Relaxed point defects in ScNb2Tc2 (R-3m)

Each is one defect in a periodic cell, named by the atoms that it adds and removes. Nearby atoms may have rearranged, and its site needn't be the most stable one. Unless it was free, the lattice is the bulk crystal's, which may come from another functional.

One Sc vacancy (Nb22Sc10Tc22), relaxed in r2SCAN:
54
Lattice="-2.2309 -1.288 9.704 -8.9237 2.576 -4.852 2.2309 -9.0161 -4.852" pbc="T T T"
Nb -6.694 -6.446 -6.704
Tc -6.707 -3.857 -5.904
Sc -6.755 -1.263 -4.86
Sc -4.468 -5.152 -4.849
Tc -8.921 2.54 -4.838
Tc -6.695 -6.45 -3.783
Tc -2.226 -6.462 -3.82
Tc -4.472 -2.565 -3.816
Tc -6.758 1.352 -3.834
Nb -2.231 -3.879 -3.077
Nb -8.922 0.012 -3.065
Nb -4.476 -7.736 -3.021
Nb -0.002 -7.724 -3.024
Nb -6.676 -3.866 -3.02
Nb -4.436 -0.019 -3.037
Nb -4.434 -5.145 -1.799
Nb 0.009 -5.143 -1.789
Nb -6.694 -1.278 -1.829
Nb -2.158 -1.308 -1.765
Tc -6.701 1.29 -1.053
Tc -6.746 -6.492 -1.003
Tc -2.213 -6.431 -1.034
Tc -8.912 -2.599 -1.033
Tc -4.412 -2.572 -1.032
Sc -4.465 -7.73 -0.005
Sc 0.007 -7.748 0.01
Sc -6.681 -3.869 -0.006
Sc -2.157 -3.844 -0.007
Sc -8.932 0.002 0.006
Sc -4.452 -0.007 -0.009
Tc -8.92 -5.249 1.004
Tc -4.452 -5.149 1.026
Tc -6.687 -1.285 1.039
Tc -2.163 -1.228 1.019
Tc -2.223 -9.035 1.071
Tc 0.003 -5.191 1.067
Nb -2.235 -6.453 1.826
Nb -6.686 -6.434 1.822
Nb -8.915 -2.572 1.767
Nb -4.47 -2.585 1.805
Nb -4.472 -7.731 3.037
Nb -6.711 -3.858 3.032
Nb -2.224 -3.861 3.031
Nb -4.463 -0.009 3.035
Nb 0.007 -7.749 3.054
Nb -8.983 -0.02 3.092
Tc -2.167 -9.076 3.848
Tc -4.466 -5.159 3.801
Tc -6.729 -1.282 3.828
Tc -2.223 -1.283 3.802
Sc -2.229 -6.458 4.854
Sc -4.455 -2.579 4.857
Tc -2.227 -3.875 5.904
Nb -2.224 -1.305 6.726

One Nb vacancy (Nb21Sc11Tc22), relaxed in r2SCAN:
54
Lattice="-2.2309 -1.288 9.704 -8.9237 2.576 -4.852 2.2309 -9.0161 -4.852" pbc="T T T"
Tc -6.62 -6.391 -6.74
Tc -6.695 -3.894 -5.912
Sc -4.453 -5.143 -4.853
Sc 2.226 -9.016 -4.837
Sc -6.697 -1.282 -4.849
Tc -6.65 -6.411 -3.824
Tc -2.235 -6.449 -3.801
Tc -4.457 -2.57 -3.821
Tc -6.685 1.284 -3.806
Nb -8.927 0.045 -3.051
Nb 0.044 -7.753 -3.044
Nb -4.474 -7.734 -3.042
Nb -6.701 -3.867 -3.046
Nb -2.239 -3.868 -3.031
Nb -4.471 -0.008 -3.025
Nb -4.467 -5.152 -1.813
Nb 0.003 -5.178 -1.8
Nb -6.718 -1.271 -1.814
Nb -2.231 -1.292 -1.802
Tc -6.731 1.302 -1.062
Tc -2.212 -6.485 -1.044
Tc -6.696 -6.437 -1.024
Tc -4.472 -2.581 -1.044
Tc 0.001 -2.581 -1.026
Tc -8.951 -2.543 -1.047
Sc 0.045 -7.87 -0.055
Sc -9.032 0.111 -0.059
Sc -4.472 -7.725 0.005
Sc -6.709 -3.858 -0.001
Sc -2.23 -3.879 0.011
Sc -4.467 -0.003 0.015
Tc -4.465 -5.164 1.049
Tc 0.003 -5.179 1.033
Tc -8.927 -5.133 1.045
Tc -6.726 -1.26 1.021
Tc -2.252 -9.007 1.066
Tc -2.256 -1.303 1.079
Nb -6.74 -6.462 1.843
Nb -2.214 -6.447 1.809
Nb -8.93 -2.56 1.814
Nb -4.482 -2.586 1.77
Nb -4.47 -7.736 3.042
Nb 0.003 -7.738 3.017
Nb -6.698 -3.849 3.042
Nb -8.938 0.018 3.018
Nb -2.246 -3.871 3.064
Nb -4.474 -0.017 3.065
Tc -2.233 -9.017 3.827
Tc -4.452 -5.136 3.807
Tc -6.678 -1.278 3.81
Sc -4.395 -2.536 4.845
Sc -2.232 -6.449 4.853
Tc -2.238 -3.888 5.912
Nb -2.231 -1.285 6.69

One Tc vacancy (Nb22Sc11Tc21), relaxed in r2SCAN:
54
Lattice="-2.2309 -1.288 9.704 -8.9237 2.576 -4.852 2.2309 -9.0161 -4.852" pbc="T T T"
Nb -6.693 -6.439 -6.671
Tc -6.69 -3.832 -5.915
Sc -4.532 -5.193 -4.839
Sc -6.695 -1.287 -4.845
Tc -2.257 -6.442 -3.806
Tc -4.479 -2.598 -3.812
Tc -6.687 1.282 -3.813
Nb -4.475 -7.716 -3.061
Nb -6.689 -3.88 -3.062
Nb 0.009 -7.734 -3.023
Nb -2.24 -3.874 -3.037
Nb -8.925 0.007 -3.022
Nb -4.456 -0.001 -3.035
Nb -0.004 -5.157 -1.816
Nb -4.444 -5.143 -1.774
Nb -6.7 -1.291 -1.817
Nb -2.23 -1.287 -1.82
Tc -6.689 -6.437 -1.074
Tc -6.663 1.274 -1.063
Tc -2.209 -6.454 -1.03
Tc -8.921 -2.553 -1.032
Tc -4.46 -2.567 -1.041
Tc -0.007 -2.579 -1.043
Sc 0.074 -7.77 0.018
Sc -4.455 -7.724 -0.002
Sc -6.689 -3.857 -0.003
Sc -2.221 -3.87 0.007
Sc -4.458 0.002 0.006
Sc -8.925 0.086 0.015
Tc -2.203 -9.02 1.045
Tc 0.019 -5.173 1.044
Tc -8.93 -5.142 1.038
Tc -4.455 -5.149 1.05
Tc -6.704 -1.256 1.042
Tc -2.233 -1.29 1.036
Nb -6.698 -6.443 1.81
Nb -2.217 -6.445 1.821
Nb -8.922 -2.557 1.807
Nb -4.463 -2.577 1.819
Nb -4.461 -7.719 3.034
Nb -6.687 -3.863 3.032
Nb -2.228 -3.869 3.041
Nb -4.465 0.011 3.037
Nb -0.013 -7.714 3.081
Nb -8.924 -0.013 3.071
Tc -2.237 -9.02 3.812
Tc -4.477 -5.16 3.82
Tc -6.686 -1.287 3.812
Tc -2.261 -1.306 3.79
Sc -2.241 -6.434 4.862
Sc -4.47 -2.584 4.859
Tc -2.225 -3.838 5.894
Nb -2.216 -1.28 6.641
Sc -2.231 -1.288 9.697
